Relaxed structures from a DFT study of the reaction N-H* + HfBr4 → N-HfBr3* + HBr (first ligand exchange) on β-Si3N4(0001) with 6.0 NH2 and 6.0 NH per nm²

They can include metastable forms and reference structures, such as a clean host or a free molecule. Learned potentials proposed many of the starting structures, and made any amorphous part.

A slab (Br3H44HfN69Si45), relaxed in r2SCAN+rVV10 with the first 60 atoms held:
162
Lattice="13.1581 0 0 -6.5791 11.3953 0 0 0 25" pbc="T T F"
H 10.907 0.976 6
H 6.859 1.361 6
H 1.971 1.461 6
H 4.328 4.775 6
H 0.28 5.159 6
H 8.55 5.26 6
H -2.251 8.573 6
H 6.859 8.958 6
H 1.971 9.058 6
H 4.546 1.866 6.36
H -0.657 2.727 6.36
H 9.269 3.005 6.359
H -2.033 5.664 6.36
H 5.922 6.525 6.36
H 2.689 6.803 6.359
H 4.546 9.463 6.36
H -0.657 10.323 6.36
H -3.89 10.602 6.359
N 8.772 0 7.197
Si 10.487 0.212 7.197
Si 7.731 1.379 7.197
Si 1.52 2.207 7.197
N -0.203 2.392 7.197
N 4.609 2.426 7.197
N 8.752 2.779 7.197
N 2.193 3.798 7.197
Si 3.908 4.011 7.197
Si 1.152 5.177 7.197
Si 8.099 6.006 7.197
N -1.97 6.225 7.197
N 6.376 6.191 7.197
N 2.173 6.577 7.197
N -4.386 7.597 7.197
Si -2.672 7.809 7.197
Si 7.731 8.975 7.197
Si 1.52 9.804 7.197
N -0.203 9.989 7.197
N 4.609 10.023 7.197
N -4.406 10.375 7.197
N 4.386 0 8.649
N 10.985 1.02 8.649
N 1.97 1.372 8.649
N 6.783 1.406 8.649
Si 5.059 1.591 8.649
Si -1.152 2.42 8.649
Si 9.251 3.586 8.649
N -2.193 3.799 8.649
N 4.406 4.818 8.649
N 0.203 5.205 8.649
N 8.549 5.171 8.649
Si -1.52 5.389 8.649
Si 5.427 6.218 8.649
Si 2.672 7.384 8.649
N 4.386 7.597 8.649
N -2.173 8.617 8.649
N 1.97 8.969 8.649
N 6.782 9.003 8.649
Si 5.059 9.188 8.649
Si -1.152 10.017 8.649
Si -3.908 11.183 8.649
N 8.77 -0.001 10.112
Si 10.487 0.198 10.077
Si 7.737 1.391 10.1
Si 1.512 2.206 10.104
N -0.212 2.404 10.09
N 4.609 2.403 10.095
N 8.757 2.797 10.098
N 2.193 3.797 10.122
Si 3.913 3.994 10.102
Si 1.159 5.185 10.101
Si 8.089 6.012 10.101
N -1.961 6.216 10.094
N 6.362 6.189 10.098
N 2.18 6.588 10.093
N -4.387 7.603 10.125
Si -2.665 7.802 10.105
Si 7.732 8.987 10.1
Si 1.507 9.804 10.095
N -0.218 9.98 10.104
N 4.612 10.008 10.106
N -4.402 10.389 10.101
N 10.968 1.054 11.499
N 6.79 1.413 11.548
Si -1.156 2.433 11.545
N 1.983 8.974 11.543
N 6.777 8.994 11.549
N 1.953 1.374 11.558
Si 5.071 1.569 11.554
Si 9.25 3.617 11.551
N 4.402 4.792 11.557
N 0.219 5.228 11.557
N 8.545 5.193 11.555
Si -1.5 5.402 11.561
Si 5.409 6.197 11.553
Si 2.675 7.389 11.551
N -2.17 8.595 11.565
Si 5.056 9.192 11.594
Si -1.15 9.988 11.58
Si -3.921 11.191 11.573
N -2.19 3.816 11.654
N 4.386 7.591 11.651
N -2.192 11.373 11.672
Si 10.458 0.235 12.905
N -0.171 2.398 12.945
N 4.58 2.433 12.935
N 8.725 2.753 12.931
N 6.418 6.189 12.931
N -2.008 6.264 12.947
Si 7.706 1.382 13.018
Si 1.534 2.2 13.03
Si 3.898 3.99 13.019
Si 1.148 5.16 13.023
Si 8.11 6 13.027
N 2.19 6.525 12.951
Si -2.686 7.829 13.033
Si 7.71 8.939 12.989
Si 1.587 9.826 12.988
N -0.121 9.967 12.966
N 4.596 10.084 12.977
N -4.461 10.328 12.957
N 8.77 0.032 13.084
N 2.188 3.795 13.149
N 8.765 7.59 13.161
H 4.193 1.806 13.64
H -0.494 3.088 13.625
H 2.98 6.429 13.59
H -0.457 10.646 13.65
H 9.328 2.925 13.725
H -2.362 5.626 13.655
H -3.733 10.326 13.67
H 5.898 6.446 13.762
N 2.109 1.409 14.445
N 4.338 4.818 14.448
N 0.149 5.075 14.426
H 2.21 8.052 14.395
N -2.282 8.734 14.439
N 2.296 9.066 14.416
N 11.006 0.783 14.464
H 11.939 1.18 14.501
N 6.781 1.252 14.454
N 8.621 5.195 14.468
N 6.709 8.954 14.463
H -0.467 5.852 14.614
H -1.314 8.935 14.635
H 1.675 0.542 14.732
H 6.096 1.951 14.692
H 8.174 4.324 14.713
H 5.288 4.869 14.778
H 6.681 8.028 14.881
H 10.394 1.234 15.132
Hf 4.567 9.858 15.056
H 2.168 2.02 15.25
H 3.694 4.841 15.223
H 7.212 9.517 15.158
H 7.279 0.906 15.267
H 0.627 4.787 15.27
H 8.688 5.794 15.28
H -2.791 8.507 15.281
H 1.837 9.393 15.269
Br 4.524 7.56 16.275
Br 6.354 11.007 16.709
Br 2.808 10.898 16.862

A slab (Br3H44HfN69Si45), relaxed in r2SCAN+rVV10 with the first 60 atoms held:
162
Lattice="13.1581 0 0 -6.5791 11.3953 0 0 0 25" pbc="T T F"
H 10.907 0.976 6
H 6.859 1.361 6
H 1.971 1.461 6
H 4.328 4.775 6
H 0.28 5.159 6
H 8.55 5.26 6
H -2.251 8.573 6
H 6.859 8.958 6
H 1.971 9.058 6
H 4.546 1.866 6.36
H -0.657 2.727 6.36
H 9.268 3.005 6.359
H -2.033 5.664 6.36
H 5.922 6.525 6.36
H 2.69 6.803 6.359
H 4.546 9.463 6.36
H -0.657 10.323 6.36
H -3.89 10.602 6.359
N 8.772 0 7.197
Si 10.487 0.212 7.197
Si 7.731 1.378 7.197
Si 1.52 2.207 7.197
N -0.203 2.392 7.197
N 4.609 2.426 7.197
N 8.752 2.779 7.197
N 2.193 3.798 7.197
Si 3.908 4.011 7.197
Si 1.152 5.177 7.197
Si 8.099 6.006 7.197
N -1.97 6.225 7.197
N 6.376 6.19 7.197
N 2.173 6.577 7.197
N -4.386 7.597 7.197
Si -2.672 7.809 7.197
Si 7.731 8.975 7.197
Si 1.52 9.804 7.197
N -0.203 9.989 7.197
N 4.609 10.023 7.197
N -4.406 10.375 7.197
N 4.386 0 8.649
N 10.985 1.02 8.649
N 1.97 1.372 8.649
N 6.782 1.406 8.649
Si 5.059 1.591 8.649
Si -1.152 2.42 8.649
Si 9.251 3.586 8.649
N -2.193 3.798 8.649
N 4.406 4.818 8.649
N 0.203 5.205 8.649
N 8.549 5.171 8.649
Si -1.52 5.39 8.649
Si 5.427 6.218 8.649
Si 2.672 7.384 8.649
N 4.386 7.597 8.649
N -2.173 8.617 8.649
N 1.97 8.969 8.649
N 6.782 9.003 8.649
Si 5.059 9.188 8.649
Si -1.152 10.017 8.649
Si -3.908 11.183 8.649
N 8.773 0.003 10.112
Si 10.494 0.202 10.1
Si 7.737 1.389 10.095
Si 1.502 2.211 10.102
N -0.223 2.403 10.096
N 4.614 2.414 10.093
N 8.752 2.796 10.104
N 2.191 3.799 10.123
Si 3.91 4 10.102
Si 1.154 5.184 10.104
Si 8.089 6.005 10.105
N -1.96 6.215 10.102
N 6.364 6.186 10.095
N 2.188 6.578 10.09
N -4.381 7.595 10.125
Si -2.662 7.803 10.101
Si 7.741 8.981 10.101
Si 1.507 9.811 10.078
N -0.218 9.995 10.107
N 4.622 10.01 10.098
N -4.401 10.388 10.098
N 10.987 1.011 11.548
N 6.78 1.393 11.543
Si 2.685 7.381 11.545
N -2.179 8.627 11.55
N 2.009 8.967 11.498
N 1.949 1.389 11.557
Si 5.061 1.585 11.552
Si -1.176 2.422 11.554
Si 9.225 3.599 11.579
N 4.417 4.793 11.558
N 0.213 5.219 11.559
N 8.529 5.179 11.565
Si -1.506 5.397 11.574
Si 5.428 6.194 11.561
N 6.803 8.994 11.554
Si 5.087 9.173 11.551
Si -1.146 10.018 11.595
Si -3.918 11.21 11.553
N 4.38 0.003 11.653
N 10.946 3.81 11.673
N 4.4 7.585 11.654
N -0.183 2.415 12.936
N 6.429 6.202 12.947
N 2.163 6.546 12.945
Si 1.555 9.818 12.905
N 4.602 10.06 12.93
N -4.433 10.34 12.932
Si 10.502 0.232 13.018
Si 7.717 1.309 12.987
Si 1.507 2.227 13.019
N 4.556 2.438 12.952
N 8.691 2.719 12.965
Si 3.895 4.023 13.023
Si 1.139 5.169 13.031
Si 8.124 6.008 13.034
N -1.983 6.298 12.958
Si -2.693 7.847 12.991
Si 7.718 8.967 13.027
N -0.143 9.971 12.977
N 2.222 11.381 13.084
N 2.193 3.804 13.15
N -4.389 7.606 13.161
H 4.077 1.802 13.592
H -0.532 3.064 13.64
H 2.921 6.482 13.626
H 9.447 2.671 13.65
H -2.348 5.668 13.671
H 6.051 6.825 13.656
H 4.46 9.455 13.728
H -3.951 10.664 13.763
N 6.705 1.076 14.416
N 2.006 1.429 14.447
H 5.869 1.655 14.394
N 4.321 4.929 14.428
N 0.166 5.067 14.446
N 8.705 5.207 14.44
N 10.853 1.099 14.454
H 1.631 8.062 14.499
N -2.182 8.711 14.463
N 6.763 8.923 14.466
N 1.755 9.069 14.464
H 8.395 4.269 14.639
H 5.302 5.073 14.615
H 11.801 1.343 14.692
H -0.369 5.876 14.73
H 6.241 9.747 14.723
H 1.571 0.584 14.776
H -2.969 9.208 14.873
H 2.454 9.372 15.13
Hf -0.322 10.109 15.057
H 2.336 1.98 15.224
H -1.956 7.997 15.164
H 10.304 0.84 15.268
H 7.218 1.312 15.268
H 0.666 4.712 15.251
H 3.834 4.656 15.271
H 8.767 5.762 15.28
H 7.234 8.541 15.274
Br -2.28 11.307 16.28
Br -0.226 7.986 16.707
Br 1.463 11.111 16.86

A slab (Br3H44HfN69Si45), relaxed in r2SCAN+rVV10 with the first 60 atoms held:
162
Lattice="13.1581 0 0 -6.5791 11.3953 0 0 0 25" pbc="T T F"
H 10.907 0.976 6
H 6.859 1.361 6
H 1.971 1.461 6
H 4.328 4.775 6
H 0.28 5.159 6
H 8.55 5.26 6
H -2.251 8.573 6
H 6.859 8.958 6
H 1.971 9.058 6
H 4.546 1.866 6.36
H -0.657 2.727 6.36
H 9.268 3.005 6.359
H -2.033 5.664 6.36
H 5.922 6.525 6.36
H 2.69 6.803 6.359
H 4.546 9.463 6.36
H -0.657 10.323 6.36
H -3.89 10.602 6.359
N 8.772 0 7.197
Si 10.487 0.212 7.197
Si 7.731 1.378 7.197
Si 1.52 2.207 7.197
N -0.203 2.392 7.197
N 4.609 2.426 7.197
N 8.752 2.779 7.197
N 2.193 3.798 7.197
Si 3.908 4.011 7.197
Si 1.152 5.177 7.197
Si 8.099 6.006 7.197
N -1.97 6.225 7.197
N 6.376 6.19 7.197
N 2.173 6.577 7.197
N -4.386 7.597 7.197
Si -2.672 7.809 7.197
Si 7.731 8.975 7.197
Si 1.52 9.804 7.197
N -0.203 9.989 7.197
N 4.609 10.023 7.197
N -4.406 10.375 7.197
N 4.386 0 8.649
N 10.985 1.02 8.649
N 1.97 1.372 8.649
N 6.782 1.406 8.649
Si 5.059 1.591 8.649
Si -1.152 2.42 8.649
Si 9.251 3.586 8.649
N -2.193 3.798 8.649
N 4.406 4.818 8.649
N 0.203 5.205 8.649
N 8.549 5.171 8.649
Si -1.52 5.39 8.649
Si 5.427 6.218 8.649
Si 2.672 7.384 8.649
N 4.386 7.597 8.649
N -2.173 8.617 8.649
N 1.97 8.969 8.649
N 6.782 9.003 8.649
Si 5.059 9.188 8.649
Si -1.152 10.017 8.649
Si -3.908 11.183 8.649
Si 10.489 0.196 10.104
Si 7.734 1.386 10.103
Si 1.503 2.214 10.106
N -0.224 2.385 10.104
N 4.615 2.418 10.09
N 8.754 2.789 10.091
N 2.191 3.804 10.136
Si 3.916 4.003 10.107
Si 1.162 5.196 10.101
Si 8.087 6.001 10.105
N -1.963 6.204 10.093
N 6.365 6.187 10.092
N 2.186 6.592 10.087
N -4.379 7.594 10.132
Si -2.661 7.791 10.098
Si 7.744 8.983 10.103
Si 1.504 9.803 10.108
N -0.222 9.994 10.087
N 4.63 10.012 10.102
N -4.403 10.394 10.102
N 2.191 11.392 10.125
Si -1.513 5.35 11.537
Si 2.696 7.417 11.532
Si -1.183 10.033 11.53
N 4.366 0.021 11.627
N 10.972 0.979 11.572
N 1.939 1.401 11.573
N 6.791 1.415 11.556
Si 5.073 1.604 11.555
Si -1.18 2.379 11.561
Si 9.229 3.587 11.559
N 10.954 3.772 11.638
N 4.42 4.796 11.56
N 0.214 5.238 11.565
N 8.532 5.171 11.56
Si 5.425 6.2 11.557
N 4.413 7.606 11.625
N -2.142 8.587 11.558
N 1.932 8.965 11.563
N 6.825 9.006 11.57
Si 5.106 9.183 11.556
Si -3.927 11.223 11.556
N -0.173 2.41 12.946
N 4.544 2.47 12.929
N 8.744 2.69 12.932
N -2.061 6.173 12.924
N 6.442 6.223 12.932
N 2.283 6.485 12.871
N 4.59 10.04 12.945
N -0.214 10.093 12.912
N -4.403 10.332 12.938
Si 10.448 0.191 13.037
Si 7.717 1.325 13.03
Si 1.523 2.23 13.046
Si 3.89 4.047 13.042
Si 1.181 5.223 13.002
Si 8.129 6.003 13.037
Si -2.635 7.774 12.998
Si 7.755 8.951 13.039
Si 1.454 9.752 13.051
N 2.167 3.823 13.219
N -4.339 7.596 13.201
N 2.172 11.335 13.183
H -2.603 5.557 13.537
H -0.479 10.856 13.539
H 9.472 2.695 13.643
H 2.951 6.543 13.633
H 4.218 1.837 13.654
H -0.638 2.849 13.732
H 6.056 6.816 13.661
H 4.435 9.415 13.726
H -3.833 10.558 13.743
H -0.775 5.47 14.314
N 6.714 1.254 14.423
N 4.352 4.913 14.447
N 8.687 5.169 14.423
N 1.543 8.77 14.45
H -1.689 9.467 14.374
N 10.885 1.07 14.459
N 2.048 1.399 14.467
N 0.225 5.587 14.459
N -1.878 8.474 14.457
N 6.786 8.903 14.466
H 8.382 4.233 14.63
H 1.592 0.537 14.726
H 11.86 1.145 14.704
H 6.101 2.018 14.656
H 5.324 5.052 14.671
H 6.231 9.708 14.71
H 2.464 8.585 14.839
H 7.072 0.784 15.244
H 8.971 5.679 15.248
H 10.33 0.848 15.275
H 2.178 1.988 15.279
H 3.775 4.845 15.273
H 0.486 5.007 15.253
H -2.5 8.339 15.254
H 7.234 8.511 15.283
Hf 0.154 7.76 15.589
Br -1.786 6.289 16.794
Br 2.017 6.725 16.997
Br -0.396 9.766 17.074
